Relaxed crystal structures

Zr12Ta12C18F (C2/m), no spin, relaxed in r2SCAN:
{"group": "C2/m", "cell": {"a": 10.978, "b": 9.809, "c": 11.113, "beta": 104.43}, "sites": [["F", "2a", 0, 0, 0], ["Zr", "4i", 0.8728, 0, 0.8082], ["Zr", "4i", 0.8813, 0, 0.3211], ["Zr", "8j", 0.881, 0.3337, 0.8186], ["Zr", "8j", 0.8827, 0.3335, 0.3228], ["Ta", "4i", 0.6399, 0, 0.4259], ["Ta", "4i", 0.6404, 0, 0.9261], ["Ta", "8j", 0.6404, 0.3325, 0.4283], ["Ta", "8j", 0.6439, 0.3285, 0.9228], ["C", "4i", 0.7522, 0, 0.1218], ["C", "4i", 0.7482, 0, 0.6182], ["C", "8j", 0.7491, 0.3342, 0.1222], ["C", "8j", 0.7509, 0.3329, 0.6222], ["C", "4i", 0.4986, 0, 0.249], ["C", "8j", 0.4997, 0.3337, 0.2489]]}

Zr18Ta18C27O (C2/m), no spin, relaxed in r2SCAN:
{"group": "C2/m", "cell": {"a": 10.874, "b": 9.748, "c": 16.612, "beta": 103.55}, "sites": [["O", "2a", 0, 0, 0], ["C", "2d", 0, 0.5, 0.5], ["C", "4g", 0, 0.3304, 0], ["C", "4i", -0.0048, 0, 0.3339], ["C", "8j", -0.0058, 0.3324, 0.3325], ["Zr", "4i", 0.3792, 0, 0.0468], ["Zr", "4i", 0.3708, 0, 0.3748], ["Zr", "4i", 0.3866, 0, 0.7147], ["Zr", "8j", 0.3764, 0.3312, 0.0481], ["Zr", "8j", 0.3711, 0.3338, 0.3778], ["Zr", "8j", 0.3858, 0.3324, 0.7126], ["Ta", "4i", 0.1382, 0, 0.1192], ["Ta", "4i", 0.1338, 0, 0.4517], ["Ta", "4i", 0.142, 0, 0.786], ["Ta", "8j", 0.1352, 0.3333, 0.118], ["Ta", "8j", 0.1275, 0.3417, 0.4556], ["Ta", "8j", 0.143, 0.333, 0.7865], ["C", "4i", 0.2431, 0, 0.2439], ["C", "4i", 0.2592, 0, 0.5803], ["C", "4i", 0.2533, 0, 0.915], ["C", "8j", 0.2468, 0.3334, 0.2478], ["C", "8j", 0.2578, 0.3352, 0.5817], ["C", "8j", 0.2539, 0.3339, 0.9159]]}

Zr9Ta9C14 (C2/m), no spin, relaxed in r2SCAN:
{"group": "C2/m", "cell": {"a": 10.892, "b": 9.762, "c": 16.617, "beta": 103.55}, "sites": [["C", "2a", 0, 0, 0], ["C", "2d", 0, 0.5, 0.5], ["C", "4g", 0, 0.3335, 0], ["C", "4i", -0.0049, 0, 0.3339], ["C", "8j", -0.0057, 0.3327, 0.3328], ["Zr", "4i", 0.3798, 0, 0.0469], ["Zr", "4i", 0.3711, 0, 0.3753], ["Zr", "4i", 0.3867, 0, 0.7147], ["Zr", "8j", 0.3797, 0.3333, 0.0468], ["Zr", "8j", 0.3715, 0.3338, 0.3777], ["Zr", "8j", 0.3857, 0.3326, 0.713], ["Ta", "4i", 0.1356, 0, 0.1168], ["Ta", "4i", 0.1341, 0, 0.4515], ["Ta", "4i", 0.1421, 0, 0.7856], ["Ta", "8j", 0.1368, 0.3333, 0.1177], ["Ta", "8j", 0.1279, 0.3415, 0.4554], ["Ta", "8j", 0.1434, 0.3336, 0.7861], ["C", "4i", 0.2442, 0, 0.2446], ["C", "4i", 0.2591, 0, 0.5802], ["C", "4i", 0.2534, 0, 0.9147], ["C", "8j", 0.2468, 0.3334, 0.2476], ["C", "8j", 0.2576, 0.335, 0.5816], ["C", "8j", 0.253, 0.3333, 0.9152]]}
